Relaxed structures from a DFT study of interstitial O near the interface of SiO2 on Si3N4

They can include metastable forms and reference structures, such as a clean host or a free molecule. Learned potentials proposed many of the starting structures, and made any amorphous part.

A periodic cell (H22N162O151Si194, charge -1, net moment 1 μB), relaxed in HSE06:
529
Lattice="11.3 11.3 0 -11.3 11.3 0 0.0291 0.0511 25.4063" pbc="T T T"
O -5.002 10.141 0.15
O 6.31 10.151 0.156
N 1.792 6.489 0.342
Si -4.426 8.624 0.255
Si 6.872 8.631 0.256
Si -8.082 9.731 0.315
Si 3.234 9.73 0.328
O 10.503 10.593 0.328
O -2.288 5.905 0.369
N -0.576 7.892 0.442
O -0.801 10.61 0.38
O -2.29 17.204 0.394
N 1.796 17.78 0.359
N -0.578 19.175 0.442
Si -1.661 2.26 0.697
Si -1.668 13.557 0.715
O 5.003 5.928 0.799
N -7.114 8.369 0.83
N 4.203 8.368 0.839
O 4.987 17.218 0.818
N 1.688 9.28 0.888
N 1.677 20.575 0.883
O -0.212 2.955 0.952
O -0.223 14.259 0.974
Si 1.161 2.036 1.072
N -7.52 11.148 1.095
N 3.79 11.151 1.109
Si 1.151 13.339 1.074
Si -5.165 16.107 1.086
Si 6.13 16.103 1.093
N -2.994 3.102 1.299
Si 3.485 3.849 1.328
Si -5.789 10.912 1.292
Si 5.518 10.914 1.302
N -3.007 14.402 1.301
Si 3.484 15.14 1.336
Si -1.286 6.634 1.406
Si -1.282 17.927 1.425
N -5.031 12.341 1.632
N 6.277 12.342 1.635
O 2.561 2.561 1.694
O 2.556 13.855 1.69
N -6.207 14.823 1.727
N 5.092 14.816 1.736
N -4.675 7.97 1.843
N 6.638 7.972 1.842
N 9.271 12.18 1.835
Si -0.676 11.146 1.925
Si 10.627 11.137 1.885
N -2.034 12.191 1.867
N -0.092 5.525 2.006
Si 1.527 6.151 1.962
N -0.089 16.819 2.017
Si 1.53 17.443 1.978
Si -3.528 12.906 2.092
Si 7.784 12.906 2.084
N 0.683 0.892 2.223
N 0.685 12.199 2.235
N 2.717 4.98 2.335
N 2.72 16.273 2.347
N -4.186 5.289 2.438
Si -6.268 8.423 2.384
Si 5.043 8.422 2.389
N -4.187 16.591 2.438
Si 1.312 9.205 2.579
Si 1.305 20.501 2.577
Si -5.784 13.465 2.726
Si 5.526 13.462 2.732
Si -3.259 3.902 2.804
N -6.096 10.062 2.811
N 5.216 10.061 2.82
Si -3.267 15.201 2.809
N -2.148 7.115 2.901
N -0.305 9.783 2.884
Si -7.544 11.025 2.887
Si 3.767 11.025 2.897
N -2.143 18.418 2.909
H -1.027 20.365 2.945
N -0.315 21.081 2.857
Si -3.903 6.929 2.958
H -1.014 9.063 2.955
Si -3.898 18.229 2.96
N 1.481 7.554 3.079
N 1.475 18.853 3.085
N -4.231 13.858 3.422
N 7.083 13.856 3.419
Si -0.317 4.63 3.454
H 3.627 6.894 3.472
N -8.918 10.191 3.514
N 2.392 10.191 3.52
Si -0.318 15.924 3.464
H 3.625 18.189 3.473
N -6.995 12.57 3.633
N 4.315 12.573 3.643
N 0.876 3.432 3.74
N -1.805 3.857 3.738
N -6.899 7.492 3.695
N 4.408 7.49 3.696
N -1.809 15.154 3.741
Si 0.707 1.702 3.831
Si 2.381 4.244 3.839
Si 0.715 13.004 3.84
N 0.878 14.733 3.754
Si 2.382 15.545 3.854
H -1.573 1.879 4.1
H -1.565 13.182 4.099
N -0.836 1.289 4.452
Si -1.644 6.72 4.533
N -0.831 12.592 4.455
Si -1.643 18.02 4.541
N -0.136 6.003 4.645
N -4.477 7.378 4.584
N 6.828 7.384 4.584
N 2.417 5.667 4.727
Si 1.348 6.922 4.718
N 2.416 16.972 4.735
N -0.138 17.3 4.652
Si 1.342 18.222 4.726
N -9.344 12.446 4.905
N 1.965 12.447 4.911
N 3.435 3.526 4.981
N 3.43 14.828 5
N -2.86 5.557 5.117
Si -9.413 10.721 5.098
Si 1.895 10.722 5.101
Si -7.778 13.163 5.101
Si 3.528 13.165 5.109
N -2.863 16.858 5.115
Si -6.06 7.204 5.16
Si 5.246 7.205 5.161
H -3.884 13.765 5.195
H 7.414 13.765 5.2
Si -2.27 4.021 5.452
Si -2.272 15.322 5.456
N 0.327 10.419 5.669
N 0.32 21.715 5.671
N -2.039 7.78 5.844
Si -1.02 11.61 5.778
Si 10.278 11.611 5.78
Si 3.314 4.985 5.949
Si -3.516 6.849 5.922
Si -3.515 18.15 5.924
N -2.036 19.079 5.851
N 4.872 5.662 6.015
N -3.239 14.012 5.955
N 8.06 14.013 5.959
Si 3.307 16.291 5.963
N 4.867 16.963 6.02
N 1.867 7.695 6.206
N -8.237 10.142 6.238
N 3.072 10.141 6.241
N 1.85 19 6.212
N -2.384 10.682 6.266
N 8.915 10.683 6.273
H -0.443 4.987 6.355
H -5.758 10.666 6.423
H 5.556 10.668 6.412
H -0.456 16.303 6.367
N -1.118 4.288 6.641
N -6.244 8.272 6.551
N 5.067 8.274 6.552
N -7.127 12.833 6.678
N 4.183 12.832 6.683
N -1.129 15.602 6.652
Si -7.952 8.522 6.793
Si 3.358 8.521 6.794
Si -2.01 9.086 6.886
Si -2.011 20.387 6.892
Si -7.031 11.131 6.967
Si 4.285 11.129 6.964
N -0.575 0.847 7.319
N -0.576 12.147 7.318
N 2.291 5.157 7.36
N -4.301 6.554 7.395
Si 0.352 10.64 7.372
N 2.276 16.47 7.37
Si -5.505 16.568 7.427
Si 5.792 16.569 7.43
N -4.298 17.853 7.396
Si 0.349 21.937 7.377
Si -3.834 13.786 7.543
Si 7.467 13.787 7.548
N -5.237 14.84 7.643
Si 1.843 6.78 7.726
N -3.615 9.16 7.726
N 7.69 9.161 7.736
Si -3.329 10.894 7.739
Si 7.976 10.895 7.748
N 6.063 14.842 7.651
Si 1.823 18.092 7.738
Si -4.981 8.134 7.843
Si 6.326 8.133 7.848
N -0.541 9.282 7.932
N -4.512 12.169 7.904
N 6.793 12.169 7.915
N -0.548 20.584 7.945
N -9.675 11.504 8.139
N 1.63 11.51 8.13
Si -6.623 13.845 8.081
Si 4.675 13.846 8.084
Si -1.043 3.783 8.231
Si -1.051 15.09 8.24
N 0.591 3.149 8.262
N 3.176 7.678 8.316
N 0.581 14.453 8.267
N 3.158 18.99 8.32
Si 0.529 1.488 8.412
Si 0.529 12.791 8.408
N -2.373 2.71 8.501
N -2.376 14.01 8.497
Si 1.962 4.056 8.618
Si 1.951 15.362 8.624
N -7.096 10.847 8.694
N 4.217 10.84 8.689
N 4.91 5.534 8.844
N 4.901 16.839 8.844
N 0.591 6.941 8.911
N -8.033 14.38 8.875
N 3.259 14.385 8.869
N 0.575 18.25 8.934
N -2.432 11.159 9.177
N 8.873 11.162 9.187
Si -5.645 11.673 9.222
Si 5.659 11.669 9.231
Si 0.258 8.597 9.264
Si 0.232 19.903 9.293
Si 4.304 7.006 9.434
N -5.695 8.146 9.449
Si -8.715 10.968 9.431
Si 2.593 10.965 9.416
Si 4.29 18.311 9.43
N 5.621 8.14 9.458
N -1.072 4.85 9.567
Si -1.895 12.752 9.57
Si 9.404 12.757 9.582
N -1.089 16.158 9.58
H -6.022 16.273 9.603
H 5.268 16.282 9.605
N -6.206 13.159 9.701
N 5.083 13.155 9.702
N 1.707 9.538 9.835
N 1.681 20.847 9.859
N -0.216 1.267 9.97
N -0.217 12.558 9.962
H -1.924 4.847 10.105
N 1.714 4.826 10.146
H -1.934 16.125 10.129
Si 0.254 5.734 10.175
N 1.695 16.129 10.152
Si 0.236 17.04 10.194
N 6.464 10.647 10.291
N -4.843 10.651 10.277
Si -7.738 13.592 10.411
Si 3.545 13.584 10.4
N 2.399 12.28 10.65
Si -3.261 11.183 10.666
Si 8.048 11.178 10.676
N -8.898 12.292 10.662
N -0.381 8.685 10.843
Si -5.449 9.144 10.822
Si 5.872 9.134 10.836
H -2.471 7.03 10.879
N -0.408 19.982 10.881
N 3.869 6.477 11.022
N -2.864 12.88 10.963
N 8.438 12.875 10.978
N 3.842 17.786 11.016
H -2.511 18.339 11.029
Si 2.926 5.013 11.341
Si 2.91 16.312 11.342
Si 0.644 0.859 11.373
Si 1.182 9.202 11.433
Si 0.642 12.145 11.363
Si 1.158 20.511 11.456
Si -1.336 7.533 11.667
N 3.618 14.748 11.7
N -7.634 14.768 11.707
N -0.138 6.255 11.797
N -0.144 17.55 11.828
Si -1.337 18.837 11.758
O 7.058 8.74 11.908
O -4.259 8.752 11.878
N -6.842 9.169 11.893
N 4.477 9.158 11.9
N -2.608 10.766 12.218
N 8.705 10.756 12.229
Si -7.559 7.637 12.293
Si 3.769 7.622 12.302
N -10.358 10.674 12.268
N 0.952 10.66 12.252
N 2.042 8.004 12.366
N 2.018 19.311 12.382
Si -2.228 12.472 12.477
Si 9.079 12.468 12.491
N -0.517 1.59 12.597
N -0.519 12.879 12.586
O 2.218 5.414 12.758
O 2.215 16.71 12.766
Si 1.139 6.617 12.903
O -5.687 16.014 12.929
O 5.522 16.011 12.871
Si 1.141 17.912 12.924
Si -3.867 9.926 12.976
Si 7.443 9.927 12.996
N 6.092 11.046 13.023
N -5.218 11.052 13.009
N -1.777 8.178 13.168
Si 4.483 14.795 13.239
Si -6.689 10.229 13.304
Si 4.616 10.224 13.303
Si -6.776 14.821 13.256
N -1.695 19.464 13.31
H -1.198 8.969 13.421
O -8.038 11.11 13.506
O 3.271 11.108 13.493
H -1.125 20.277 13.512
O -3.275 12.944 13.649
O -5.907 13.52 13.604
O 5.397 13.521 13.568
O -3.92 6.703 13.693
N -6.694 7.041 13.72
N 4.676 7.038 13.726
O 8.031 12.933 13.666
Si -5.354 5.935 13.834
Si -9.598 10.74 13.79
Si 1.711 10.724 13.776
Si -4.795 12.425 13.945
Si 6.501 12.432 13.944
Si -5.279 17.244 13.9
O -3.834 18.037 13.876
Si 0.117 1.881 14.138
Si 0.106 13.155 14.132
O 1.186 3.079 14.191
O 1.151 14.373 14.221
Si -2.955 7.858 14.357
O 0.81 6.892 14.472
O 0.828 18.183 14.502
Si -2.888 19.229 14.514
O 3.591 3.739 14.606
N -3.754 9.378 14.607
N 7.568 9.427 14.643
O 0.938 11.849 14.596
O -10.368 11.864 14.616
O 3.571 14.984 14.606
O 1.539 9.407 14.653
O 1.508 20.718 14.663
N -6.456 9.527 14.881
N 4.849 9.525 14.882
O -1.039 2.153 15.208
Si -6.794 7.899 15.218
Si 4.522 7.893 15.222
O -1.063 13.396 15.195
O 6.155 16.444 15.236
O -5.088 16.449 15.31
Si 2.236 3.303 15.422
Si 1.531 8.001 15.437
O -4.881 11.786 15.447
Si 2.224 14.557 15.436
Si 1.526 19.317 15.45
O 6.385 11.816 15.456
Si -5.007 10.148 15.621
Si 6.279 10.177 15.622
O -2.18 7.499 15.677
O 3.052 7.577 15.768
O 3.041 18.921 15.82
O -2.18 19.043 15.95
O -8.881 13.188 16.249
O -5.671 7.366 16.278
O 5.631 7.377 16.314
O 2.392 13.146 16.265
O 1.524 4.382 16.441
O 1.543 15.662 16.461
Si -4.982 5.921 16.642
Si -4.968 17.249 16.706
Si -1.04 2.002 16.812
Si -1.054 13.252 16.799
O -0.798 17.078 16.835
O -0.782 5.82 16.913
O 0.859 8.204 16.865
O 0.821 19.542 16.876
Si -2.057 6.8 17.119
O -3.489 5.999 17.218
O -5.143 9.943 17.233
O 6.144 9.95 17.231
O -2.546 12.851 17.175
O 8.772 12.852 17.174
Si -1.998 18.079 17.233
O 0.104 0.974 17.285
O 0.077 12.22 17.279
O -3.477 17.397 17.33
Si 0.226 4.688 17.427
Si 1.68 12.143 17.397
Si -9.591 12.2 17.378
Si 0.218 15.951 17.396
O -0.701 3.377 17.535
O 1.961 10.533 17.506
O -9.328 10.573 17.471
O -0.692 14.64 17.503
O -5.816 16.39 17.733
O 5.448 16.38 17.673
Si 1.228 9.181 18.128
Si 1.224 20.555 18.091
O -1.945 7.878 18.255
O -6.58 14.055 18.407
O 4.668 14.082 18.39
Si 7.976 13.082 18.549
Si -5.406 10.732 18.638
Si 5.839 10.757 18.612
Si -3.303 13.079 18.571
O -4 14.543 18.618
O 7.258 14.531 18.585
O -1.636 18.809 18.649
O -4.434 11.985 18.695
O 6.858 11.973 18.688
O -8.989 12.836 18.738
O 2.259 12.839 18.746
Si 5.791 15.206 18.711
O -0.202 20.992 18.732
O -0.157 9.527 18.815
O -6.869 11.418 18.819
O 4.393 11.457 18.768
Si -5.479 15.192 18.751
O 0.691 5.05 18.908
O 0.586 16.38 18.894
Si 3.821 12.927 19.144
O 2.194 8.332 19.154
Si -7.43 12.902 19.164
O 2.103 19.709 19.186
Si -1.316 20.138 19.544
Si -1.233 8.586 19.69
O -2.228 12.8 19.73
O 9.04 12.802 19.722
O 8.567 9.564 19.782
O -5.145 9.806 19.935
O 6.044 9.826 19.926
O -2.577 9.478 20.041
O -1.131 6.987 20.134
O 5.738 15.955 20.134
O -5.55 15.93 20.177
O 3.845 17.883 20.212
O 3.9 6.617 20.29
Si 0.747 4.994 20.518
Si 2.532 7.492 20.508
Si 0.741 16.277 20.495
Si 2.511 18.781 20.472
O -7.371 13.392 20.699
O 3.913 13.398 20.685
O 1.841 15.118 20.728
O 1.84 3.804 20.763
Si -3.845 9.824 20.927
Si 7.372 9.834 20.857
O 1.319 17.748 20.904
O 1.408 6.41 20.985
Si 4.864 5.604 21.113
Si 4.851 16.923 21.07
O -0.689 20.04 21.051
O -0.404 8.96 21.16
O -0.613 4.501 21.313
Si -2.32 12.328 21.278
Si 8.967 12.286 21.251
O -0.642 15.876 21.291
Si 3.136 3.236 21.522
O -3.607 11.347 21.524
O 7.665 11.316 21.497
Si 3.134 14.546 21.51
O 10.234 11.349 21.607
O 2.834 8.555 21.712
O -1.011 11.53 21.744
O 2.869 19.761 21.722
O 4.008 15.841 21.942
O 4.018 4.522 21.977
O -5.504 6.527 21.992
O 5.847 6.478 22.029
O 7.261 8.706 22.014
O -2.376 13.782 22.019
O -4.095 8.756 22.124
O 8.971 13.69 22.056
Si -0.464 21.25 22.138
Si -0.375 10.123 22.227
O -10.189 10.26 22.378
Si -1.246 3.539 22.473
Si -1.268 14.882 22.456
O 1.183 10.469 22.599
O -8.629 13.755 22.837
O 2.657 13.783 22.826
Si -4.497 7.4 22.9
Si 6.827 7.403 22.897
O -0.021 2.662 23.046
Si -9.116 9.207 22.97
Si 2.196 9.283 22.996
O -0.028 14.015 23.001
O -3.219 6.479 23.295
O -3.173 17.827 23.32
O -1.166 9.576 23.545
O -1.171 20.757 23.502
Si 1.413 2.936 23.692
O -1.976 4.316 23.703
Si 1.394 14.256 23.681
O -1.956 15.657 23.707
O 1.451 4.614 23.766
O 1.288 8.193 23.799
O 1.45 15.935 23.758
O 1.275 19.447 23.802
O 3.68 6.553 24.018
O 3.677 17.848 24.028
O -8.085 9.826 24.071
O 3.289 9.806 24.095
Si -2.966 5.36 24.442
N -5.186 7.763 24.43
N 6.116 7.793 24.408
Si -2.954 16.681 24.455
Si 2.537 5.514 24.581
Si 2.539 16.81 24.593
H -1.752 13.121 24.75
H 9.543 13.121 24.736
O 1.519 1.887 24.928
O 1.487 13.214 24.919
O -4.377 4.765 25.037
O -4.367 16.08 25.027
Si 4.706 7.174 25.145
Si -1.34 9.307 25.107
Si -1.34 20.573 25.093
O 3.358 4.251 25.19
Si -6.596 7.162 25.16
O 3.35 15.542 25.196
Si 1.076 8.015 25.379
O -2.852 8.895 25.391
O 8.445 8.895 25.372
Si 1.076 19.296 25.392
